Relaxed structures from a DFT study of the etch step (*O)3SiF + H2O(g) + H2O(g) → (*O)2SiF(OH) + *OH + H2O(g) (H2O breaking the Si-O back bond, with a second H2O as the proton's relay) on amorphous SiO2 with 4.1 OH per nm²

They can include metastable forms, forms that only their symmetry keeps from distorting, and reference structures, such as a clean host or a free molecule. Many lattices were held, and may come from another functional. Learned potentials proposed many of the starting structures, and made any amorphous part.

A slab (1 F, 11 H, 59 O and 29 Si atoms), relaxed in r2SCAN+rVV10 with the first 34 atoms held:
100
Lattice="12.0481 0 0 -0.1842 12.0409 0 0 0 25" pbc="T T F"
H 6.495 8.504 6
H 1.397 2.37 6.221
H 5.891 4.253 6.189
H 11.44 11.547 6.235
O 0.269 11.591 6.618
O 0.771 2.226 6.933
O 8.161 3.645 7.092
H 10.633 4.226 7.212
Si 6.606 3.958 7.436
Si 6.571 8.685 7.449
Si 0.771 0.764 7.654
O 7.192 10.182 7.744
H 2.94 4.14 7.884
Si 9.444 3.98 8.027
O 5.941 2.668 8.148
O 7.549 7.546 8.092
O 5.076 8.57 8.086
O 2.237 0.405 8.21
O 6.488 5.182 8.481
O 9.145 0.083 8.704
O 11.695 0.874 8.784
O 9.067 5.368 8.81
O 3.884 10.753 8.875
O 9.703 2.679 8.951
Si 7.654 6.183 8.968
Si 7.948 10.878 9.001
Si 3.326 0.06 9.347
Si 10.2 1.178 9.301
Si 4.285 9.267 9.312
O 8.806 9.659 9.647
O 2.968 8.441 9.835
O 6.863 11.426 10.101
O 5.329 9.28 10.562
O 2.308 11.819 10.685
Si 3.017 4.299 9.33
O 3.03 5.895 9.46
O 4.472 1.16 9.656
Si 5.359 2.512 9.659
O 4.382 3.742 9.993
O 1.803 3.608 10.155
O 7.308 6.459 10.517
Si 2.861 7.022 10.573
O 6.539 2.605 10.777
O 10.342 1.093 10.902
Si 9.175 9.47 11.222
O 1.409 6.794 11.265
O 11.727 3.279 11.546
O 10.648 10.028 11.5
O 4.133 7.035 11.589
O 9.038 3.172 11.749
Si 1.295 3.319 11.669
O 9.004 7.959 11.746
Si 7.086 11.497 11.709
Si 10.451 2.363 11.916
Si 4.98 8.398 11.926
Si 7.607 2.438 11.978
Si 7.669 7.055 11.969
Si 1.997 0.291 12.134
O 7.956 0.86 12.075
O 8.129 10.336 12.111
O 1.958 1.928 12.214
O 0.308 11.824 12.343
O 6.416 7.95 12.523
O 1.682 4.584 12.648
Si 1.16 6.134 12.728
O 5.828 11.354 12.715
Si 11.398 10.623 12.801
O 4.003 9.259 12.881
O 7.989 5.892 13.02
O 11.687 6.162 13.306
O 0.22 9.37 13.34
O 2.733 11.613 13.259
O 10.731 1.825 13.402
O 7.062 2.81 13.463
O 1.921 7.188 13.721
O 10.335 11.269 13.864
Si 3.365 10.287 13.964
H 7.779 10.092 14.198
Si 1.131 8.488 14.35
Si 5.934 11.34 14.374
Si 10.282 0.724 14.493
Si 8.519 5.639 14.533
O 9.229 4.171 14.6
Si 7.362 1.924 14.801
O 6.206 0.813 14.925
O 8.763 1.127 14.897
Si 11.247 6.524 14.854
O 9.66 6.768 14.874
O 2.271 9.497 14.879
O 7.18 10.446 14.865
O 4.544 10.761 14.944
H 10.03 4.13 15.142
O 0.065 7.808 15.381
O 7.296 5.792 15.573
O 11.222 0.8 15.808
O 11.522 5.236 15.828
H 7.012 4.983 16.009
F 7.19 2.878 16.052
H 0.367 5.068 16.138
H 10.889 1.264 16.578

A slab (1 F, 13 H, 60 O and 29 Si atoms), relaxed in r2SCAN+rVV10 with the first 34 atoms held:
103
Lattice="12.0481 0 0 -0.1842 12.0409 0 0 0 25" pbc="T T F"
H 6.495 8.504 6
H 1.397 2.37 6.221
H 5.891 4.253 6.189
H 11.44 11.547 6.235
O 0.269 11.591 6.618
O 0.771 2.226 6.933
O 8.161 3.645 7.092
H 10.633 4.226 7.212
Si 6.606 3.958 7.436
Si 6.571 8.685 7.449
Si 0.771 0.764 7.654
O 7.192 10.182 7.744
H 2.94 4.14 7.884
Si 9.444 3.98 8.027
O 5.941 2.668 8.148
O 7.549 7.546 8.092
O 5.076 8.57 8.086
O 2.237 0.405 8.21
O 6.488 5.182 8.481
O 9.145 0.083 8.704
O 11.695 0.874 8.784
O 9.067 5.368 8.81
O 3.884 10.753 8.875
O 9.703 2.679 8.951
Si 7.654 6.183 8.968
Si 7.948 10.878 9.001
Si 3.326 0.06 9.347
Si 10.2 1.178 9.301
Si 4.285 9.267 9.312
O 8.806 9.659 9.647
O 2.968 8.441 9.835
O 6.863 11.426 10.101
O 5.329 9.28 10.562
O 2.308 11.819 10.685
Si 2.956 4.27 9.349
O 2.974 5.867 9.492
Si 5.345 2.516 9.643
O 4.481 1.15 9.659
O 4.328 3.709 10.003
O 1.728 3.568 10.174
O 7.358 6.426 10.548
Si 2.864 7.021 10.589
O 6.597 2.65 10.661
O 10.267 1.048 10.905
Si 9.258 9.505 11.201
O 1.447 6.791 11.342
O 10.8 9.891 11.413
O 4.166 7.035 11.571
Si 1.277 3.251 11.712
O 9.015 8.01 11.738
Si 7.14 11.514 11.712
O 11.71 3.098 11.751
O 9.03 3.15 11.895
Si 4.98 8.412 11.916
Si 10.378 2.218 12.027
Si 7.531 2.509 11.968
Si 7.683 7.119 11.969
O 8.334 10.501 12.071
Si 2.039 0.264 12.15
O 7.813 0.936 12.163
O 2.008 1.893 12.25
O 0.354 11.762 12.31
O 6.434 8.031 12.482
O 1.69 4.523 12.655
Si 11.622 10.408 12.701
O 5.911 11.226 12.73
Si 1.22 6.078 12.785
O 4 9.245 12.885
O 0.569 9.205 13.111
O 7.974 6.12 13.204
O 6.735 3.062 13.263
O 11.739 6.136 13.346
O 2.785 11.606 13.278
O 10.457 1.537 13.482
O 2.048 7.046 13.812
O 10.642 10.879 13.908
Si 3.427 10.286 13.984
Si 1.299 8.412 14.333
Si 6.002 11.397 14.37
Si 10.714 0.333 14.544
O 6.24 0.917 14.773
Si 6.629 2.467 14.763
Si 8.207 6.57 14.76
Si 11.309 6.561 14.87
O 9.763 6.966 14.923
O 2.372 9.466 14.918
O 4.628 10.773 14.937
O 7.243 10.57 14.988
H 7.325 8.679 15.112
H 8.046 11.093 15.225
O 0.069 0.601 15.316
O 7.241 7.727 15.301
O 0.139 7.871 15.335
O 9.416 0.263 15.527
H 0.305 1.503 15.542
F 5.505 3.302 15.493
O 8.02 2.594 15.597
H 8.969 1.121 15.691
H 8.293 3.527 15.713
O 7.894 5.263 15.707
O 11.631 5.269 15.802
H 7.093 5.352 16.235
H 11.598 5.386 16.755

A slab (1 F, 13 H, 60 O and 29 Si atoms), relaxed in r2SCAN+rVV10 with the first 34 atoms held:
103
Lattice="12.0481 0 0 -0.1842 12.0409 0 0 0 25" pbc="T T F"
H 6.495 8.504 6
H 1.397 2.37 6.221
H 5.891 4.253 6.189
H 11.44 11.547 6.235
O 0.269 11.591 6.618
O 0.771 2.226 6.933
O 8.161 3.645 7.092
H 10.633 4.226 7.212
Si 6.606 3.958 7.436
Si 6.571 8.685 7.449
Si 0.771 0.764 7.654
O 7.192 10.182 7.744
H 2.94 4.14 7.884
Si 9.444 3.98 8.027
O 5.941 2.668 8.148
O 7.549 7.546 8.092
O 5.076 8.57 8.086
O 2.237 0.405 8.21
O 6.488 5.182 8.481
O 9.145 0.083 8.704
O 11.695 0.874 8.784
O 9.067 5.368 8.81
O 3.884 10.753 8.875
O 9.703 2.679 8.951
Si 7.654 6.183 8.968
Si 7.948 10.878 9.001
Si 3.326 0.06 9.347
Si 10.2 1.178 9.301
Si 4.285 9.267 9.312
O 8.806 9.659 9.647
O 2.968 8.441 9.835
O 6.863 11.426 10.101
O 5.329 9.28 10.562
O 2.308 11.819 10.685
Si 2.956 4.27 9.349
O 2.977 5.868 9.49
Si 5.347 2.516 9.645
O 4.481 1.149 9.659
O 4.327 3.708 10.004
O 1.727 3.576 10.18
O 7.356 6.427 10.546
Si 2.867 7.021 10.587
O 6.597 2.65 10.666
O 10.269 1.046 10.904
Si 9.258 9.503 11.2
O 1.45 6.792 11.34
O 10.8 9.893 11.409
O 4.168 7.033 11.569
Si 1.277 3.252 11.717
O 9.017 8.008 11.735
Si 7.14 11.512 11.713
O 11.712 3.096 11.757
O 9.034 3.142 11.904
Si 4.984 8.41 11.916
Si 10.382 2.211 12.031
Si 7.532 2.506 11.974
Si 7.685 7.116 11.967
Si 2.041 0.268 12.15
O 8.335 10.499 12.072
O 7.812 0.933 12.164
O 2.014 1.895 12.244
O 0.358 11.762 12.317
O 6.438 8.031 12.482
O 1.691 4.525 12.663
Si 11.624 10.405 12.696
O 5.912 11.22 12.731
Si 1.223 6.083 12.783
O 4 9.24 12.885
O 0.576 9.201 13.098
O 7.975 6.111 13.196
O 6.741 3.057 13.272
O 2.787 11.607 13.277
O 11.752 6.147 13.361
O 10.468 1.514 13.477
O 2.062 7.045 13.811
O 10.653 10.868 13.915
Si 3.431 10.287 13.978
Si 1.304 8.41 14.323
Si 6.005 11.392 14.372
Si 10.711 0.329 14.549
O 6.248 0.91 14.774
Si 6.642 2.461 14.773
Si 8.208 6.559 14.752
Si 11.29 6.579 14.883
O 9.753 7.011 14.89
O 2.365 9.476 14.914
O 4.627 10.771 14.937
O 7.239 10.555 14.99
H 7.315 8.65 15.134
H 8.045 11.073 15.225
O 0.034 0.751 15.315
O 7.225 7.697 15.309
O 0.153 7.873 15.332
O 9.419 0.231 15.535
F 5.519 3.287 15.51
O 8.042 2.564 15.595
H 8.977 1.091 15.716
H 8.339 3.49 15.71
O 7.918 5.234 15.675
O 11.438 5.343 15.917
H 0.325 0.205 16.049
H 0.239 4.907 16.024
H 7.272 5.385 16.372

A slab (1 F, 13 H, 60 O and 29 Si atoms), relaxed in r2SCAN+rVV10 with the first 34 atoms held:
103
Lattice="12.0481 0 0 -0.1842 12.0409 0 0 0 25" pbc="T T F"
H 6.495 8.504 6
H 1.397 2.37 6.221
H 5.891 4.253 6.189
H 11.44 11.547 6.235
O 0.269 11.591 6.618
O 0.771 2.226 6.933
O 8.161 3.645 7.092
H 10.633 4.226 7.212
Si 6.606 3.958 7.436
Si 6.571 8.685 7.449
Si 0.771 0.764 7.654
O 7.192 10.182 7.744
H 2.94 4.14 7.884
Si 9.444 3.98 8.027
O 5.941 2.668 8.148
O 7.549 7.546 8.092
O 5.076 8.57 8.086
O 2.237 0.405 8.21
O 6.488 5.182 8.481
O 9.145 0.083 8.704
O 11.695 0.874 8.784
O 9.067 5.368 8.81
O 3.884 10.753 8.875
O 9.703 2.679 8.951
Si 7.654 6.183 8.968
Si 7.948 10.878 9.001
Si 3.326 0.06 9.347
Si 10.2 1.178 9.301
Si 4.285 9.267 9.312
O 8.806 9.659 9.647
O 2.968 8.441 9.835
O 6.863 11.426 10.101
O 5.329 9.28 10.562
O 2.308 11.819 10.685
Si 2.955 4.273 9.35
O 2.974 5.87 9.492
Si 5.345 2.515 9.643
O 4.479 1.15 9.658
O 4.325 3.708 10.003
O 1.723 3.587 10.182
O 7.348 6.423 10.546
Si 2.867 7.023 10.589
O 6.599 2.644 10.657
O 10.272 1.055 10.905
Si 9.258 9.498 11.201
O 1.453 6.796 11.353
O 10.799 9.889 11.425
O 4.169 7.034 11.57
Si 1.271 3.263 11.718
O 9.009 8.001 11.726
Si 7.144 11.507 11.711
O 11.703 3.117 11.755
O 9.019 3.146 11.905
Si 4.984 8.412 11.916
Si 10.375 2.226 12.027
Si 7.52 2.501 11.975
Si 7.677 7.109 11.969
Si 2.043 0.276 12.148
O 8.341 10.499 12.071
O 7.811 0.929 12.163
O 2.004 1.902 12.239
O 0.364 11.763 12.326
O 6.434 8.028 12.49
O 1.69 4.531 12.671
Si 11.618 10.415 12.71
O 5.921 11.195 12.728
Si 1.245 6.092 12.802
O 3.99 9.247 12.872
O 0.57 9.209 13.114
O 7.973 6.098 13.196
O 6.703 3.041 13.258
O 2.804 11.63 13.273
O 11.781 6.157 13.407
O 10.469 1.538 13.476
O 2.087 7.068 13.814
O 10.649 10.892 13.926
Si 3.445 10.306 13.968
Si 1.339 8.436 14.324
Si 6.024 11.358 14.369
Si 10.687 0.355 14.554
Si 8.303 6.567 14.729
O 9.769 7.284 14.732
O 6.265 0.872 14.764
Si 6.56 2.443 14.759
Si 11.26 6.72 14.856
O 2.381 9.51 14.914
O 4.642 10.754 14.936
O 7.245 10.504 14.988
H 7.231 8.507 15.186
H 8.047 11.022 15.226
O -0.009 0.785 15.35
F 5.35 3.205 15.417
O 7.205 7.551 15.356
O 0.207 7.911 15.363
O 9.372 0.266 15.511
O 7.916 2.633 15.622
H 8.92 1.117 15.692
H 8.187 3.581 15.672
O 8.441 5.221 15.657
O 11.181 5.522 15.965
H 0.284 0.225 16.072
H 9.304 5.202 16.107
H 11.96 5.001 16.177

A slab (1 F, 13 H, 60 O and 29 Si atoms), relaxed in r2SCAN+rVV10 with the first 34 atoms held:
103
Lattice="12.0481 0 0 -0.1842 12.0409 0 0 0 25" pbc="T T F"
H 6.495 8.504 6
H 1.397 2.37 6.221
H 5.891 4.253 6.189
H 11.44 11.547 6.235
O 0.269 11.591 6.618
O 0.771 2.226 6.933
O 8.161 3.645 7.092
H 10.633 4.226 7.212
Si 6.606 3.958 7.436
Si 6.571 8.685 7.449
Si 0.771 0.764 7.654
O 7.192 10.182 7.744
H 2.94 4.14 7.884
Si 9.444 3.98 8.027
O 5.941 2.668 8.148
O 7.549 7.546 8.092
O 5.076 8.57 8.086
O 2.237 0.405 8.21
O 6.488 5.182 8.481
O 9.145 0.083 8.704
O 11.695 0.874 8.784
O 9.067 5.368 8.81
O 3.884 10.753 8.875
O 9.703 2.679 8.951
Si 7.654 6.183 8.968
Si 7.948 10.878 9.001
Si 3.326 0.06 9.347
Si 10.2 1.178 9.301
Si 4.285 9.267 9.312
O 8.806 9.659 9.647
O 2.968 8.441 9.835
O 6.863 11.426 10.101
O 5.329 9.28 10.562
O 2.308 11.819 10.685
Si 2.956 4.271 9.35
O 2.977 5.868 9.492
Si 5.347 2.516 9.644
O 4.482 1.149 9.659
O 4.328 3.708 10.003
O 1.728 3.575 10.178
O 7.358 6.427 10.547
Si 2.866 7.021 10.589
O 6.6 2.65 10.664
O 10.269 1.045 10.904
Si 9.26 9.504 11.199
O 1.451 6.793 11.346
O 10.803 9.893 11.399
O 4.168 7.035 11.571
Si 1.28 3.254 11.718
O 9.019 8.01 11.736
Si 7.141 11.512 11.712
O 11.715 3.093 11.755
O 9.037 3.142 11.905
Si 4.984 8.411 11.916
Si 10.386 2.209 12.032
Si 7.536 2.506 11.971
Si 7.686 7.119 11.967
Si 2.041 0.272 12.148
O 8.336 10.5 12.071
O 7.813 0.933 12.164
O 2.02 1.897 12.242
O 0.355 11.769 12.312
O 6.438 8.033 12.482
O 1.694 4.527 12.659
Si 11.627 10.408 12.685
O 5.913 11.224 12.731
Si 1.223 6.08 12.789
O 4.002 9.242 12.887
O 0.588 9.211 13.084
O 7.977 6.116 13.2
O 6.744 3.058 13.269
O 11.742 6.15 13.348
O 2.786 11.61 13.276
O 10.469 1.511 13.477
O 2.052 7.052 13.814
O 10.65 10.86 13.902
Si 3.43 10.291 13.977
Si 1.302 8.42 14.317
Si 6.005 11.393 14.371
Si 10.718 0.32 14.542
O 6.252 0.911 14.78
Si 6.651 2.46 14.769
Si 8.21 6.567 14.755
Si 11.299 6.589 14.863
O 9.755 7.014 14.9
O 2.362 9.484 14.914
O 4.626 10.776 14.937
O 7.238 10.554 14.989
H 7.298 8.654 15.119
H 8.048 11.068 15.218
O 0.046 0.727 15.303
O 7.219 7.701 15.304
O 0.131 7.904 15.319
O 9.425 0.222 15.531
F 5.54 3.301 15.511
O 8.052 2.57 15.587
H 8.986 1.082 15.71
H 8.352 3.495 15.69
O 7.943 5.251 15.701
O 11.608 5.311 15.81
H 0.347 0.17 16.025
H 7.141 5.317 16.23
H 11.506 5.404 16.759

A slab (1 F, 13 H, 60 O and 29 Si atoms), relaxed in r2SCAN+rVV10 with the first 34 atoms held:
103
Lattice="12.0481 0 0 -0.1842 12.0409 0 0 0 25" pbc="T T F"
H 6.495 8.504 6
H 1.397 2.37 6.221
H 5.891 4.253 6.189
H 11.44 11.547 6.236
O 0.269 11.59 6.618
O 0.771 2.226 6.933
O 8.161 3.645 7.092
H 10.634 4.226 7.212
Si 6.606 3.958 7.436
Si 6.571 8.685 7.449
Si 0.771 0.764 7.654
O 7.192 10.182 7.744
H 2.94 4.14 7.884
Si 9.444 3.98 8.027
O 5.941 2.668 8.148
O 7.549 7.546 8.092
O 5.076 8.57 8.086
O 2.237 0.405 8.21
O 6.488 5.182 8.481
O 9.145 0.083 8.704
O 11.695 0.874 8.784
O 9.067 5.368 8.81
O 3.884 10.753 8.875
O 9.703 2.679 8.951
Si 7.654 6.183 8.968
Si 7.948 10.878 9
Si 3.326 0.06 9.346
Si 10.2 1.178 9.301
Si 4.285 9.267 9.312
O 8.806 9.659 9.647
O 2.968 8.441 9.835
O 6.863 11.426 10.101
O 5.329 9.28 10.562
O 2.308 11.819 10.685
Si 2.956 4.272 9.349
O 2.971 5.87 9.492
Si 5.343 2.516 9.641
O 4.48 1.15 9.659
O 4.328 3.711 10.003
O 1.729 3.576 10.178
O 7.344 6.416 10.547
O 6.603 2.64 10.649
Si 2.855 7.022 10.59
O 10.271 1.056 10.906
Si 9.253 9.492 11.204
O 1.444 6.792 11.351
O 10.791 9.882 11.439
O 4.158 7.035 11.572
O 11.709 3.118 11.745
Si 1.277 3.264 11.717
O 8.998 7.996 11.728
Si 7.147 11.514 11.71
O 9.024 3.154 11.89
Si 4.974 8.41 11.911
Si 10.38 2.232 12.025
Si 7.53 2.506 11.959
Si 7.671 7.103 11.97
Si 2.037 0.27 12.149
O 8.324 10.485 12.075
O 7.819 0.934 12.162
O 2.002 1.898 12.246
O 0.357 11.76 12.314
O 6.42 8.014 12.491
O 1.698 4.532 12.663
Si 11.613 10.417 12.721
O 5.921 11.222 12.733
Si 1.237 6.091 12.807
O 4.01 9.252 12.887
O 0.566 9.221 13.14
O 6.708 3.052 13.24
O 7.952 6.094 13.206
O 2.797 11.62 13.274
O 11.775 6.157 13.4
O 10.466 1.561 13.481
O 2.089 7.07 13.806
O 10.634 10.917 13.919
Si 3.433 10.301 13.979
Si 1.324 8.422 14.344
Si 6.005 11.407 14.366
Si 10.719 0.372 14.561
Si 8.313 6.574 14.73
O 9.77 7.277 14.715
O 6.255 0.915 14.776
Si 6.624 2.475 14.751
Si 11.255 6.67 14.876
O 2.395 9.481 14.924
O 4.641 10.77 14.939
H 7.39 9.714 15.016
O 7.305 10.688 15.018
O 7.333 7.789 15.24
O 0.074 0.641 15.326
H 6.425 7.544 15.443
O 0.198 7.876 15.369
O 8.009 2.726 15.55
F 5.496 3.301 15.468
H 8.613 11.734 15.495
O 9.449 0.424 15.581
H 0.281 1.528 15.63
H 8.601 1.94 15.646
H 8.266 4.402 15.616
O 8.293 5.366 15.788
O 11.287 5.438 15.922
H 10.433 5.218 16.314

A slab (1 F, 13 H, 60 O and 29 Si atoms), relaxed in r2SCAN+rVV10 with the first 34 atoms held:
103
Lattice="12.0481 0 0 -0.1842 12.0409 0 0 0 25" pbc="T T F"
H 6.495 8.504 6
H 1.397 2.37 6.221
H 5.891 4.253 6.189
H 11.44 11.547 6.235
O 0.269 11.591 6.618
O 0.771 2.226 6.933
O 8.161 3.645 7.092
H 10.633 4.226 7.212
Si 6.606 3.958 7.436
Si 6.571 8.685 7.449
Si 0.771 0.764 7.654
O 7.192 10.182 7.744
H 2.94 4.14 7.884
Si 9.444 3.98 8.027
O 5.941 2.668 8.148
O 7.549 7.546 8.092
O 5.076 8.57 8.086
O 2.237 0.405 8.21
O 6.488 5.182 8.481
O 9.145 0.083 8.704
O 11.695 0.874 8.784
O 9.067 5.368 8.81
O 3.884 10.753 8.875
O 9.703 2.679 8.951
Si 7.654 6.183 8.968
Si 7.948 10.878 9.001
Si 3.326 0.06 9.347
Si 10.2 1.178 9.301
Si 4.285 9.267 9.312
O 8.806 9.659 9.647
O 2.968 8.441 9.835
O 6.863 11.426 10.101
O 5.329 9.28 10.562
O 2.308 11.819 10.685
Si 2.956 4.273 9.35
O 2.976 5.871 9.492
Si 5.346 2.515 9.643
O 4.48 1.149 9.659
O 4.326 3.707 10.004
O 1.724 3.588 10.183
O 7.348 6.422 10.547
Si 2.868 7.023 10.59
O 6.602 2.643 10.655
O 10.273 1.054 10.905
Si 9.259 9.497 11.201
O 1.453 6.795 11.354
O 10.8 9.889 11.423
O 4.169 7.035 11.572
Si 1.272 3.264 11.719
O 9.01 8 11.726
Si 7.145 11.507 11.711
O 11.705 3.116 11.756
O 9.022 3.145 11.906
Si 4.984 8.413 11.916
Si 10.377 2.225 12.028
Si 7.523 2.5 11.973
Si 7.678 7.11 11.969
Si 2.043 0.276 12.147
O 8.341 10.497 12.072
O 7.814 0.928 12.161
O 2.006 1.903 12.239
O 0.363 11.763 12.327
O 6.435 8.029 12.489
O 1.692 4.531 12.673
Si 11.619 10.415 12.709
O 5.921 11.198 12.728
Si 1.246 6.092 12.804
O 3.993 9.249 12.875
O 0.571 9.208 13.113
O 7.972 6.1 13.199
O 6.703 3.041 13.254
O 2.804 11.631 13.271
O 11.783 6.157 13.412
O 10.474 1.536 13.476
O 2.089 7.069 13.814
O 10.648 10.889 13.924
Si 3.446 10.308 13.968
Si 1.341 8.438 14.324
Si 6.025 11.361 14.369
Si 10.69 0.352 14.554
Si 8.302 6.576 14.729
O 9.771 7.288 14.729
O 6.272 0.874 14.764
Si 6.559 2.446 14.756
Si 11.261 6.723 14.859
O 2.382 9.512 14.914
O 4.641 10.761 14.937
O 7.244 10.506 14.989
H 7.238 8.524 15.181
H 8.046 11.024 15.227
O -0.005 0.772 15.352
F 5.342 3.202 15.408
O 7.209 7.567 15.351
O 0.21 7.913 15.365
O 9.374 0.265 15.511
O 7.912 2.645 15.621
H 8.925 1.117 15.694
H 8.181 3.593 15.671
O 8.435 5.234 15.663
O 11.178 5.529 15.973
H 0.299 0.196 16.058
H 9.295 5.215 16.119
H 11.966 5.042 16.225
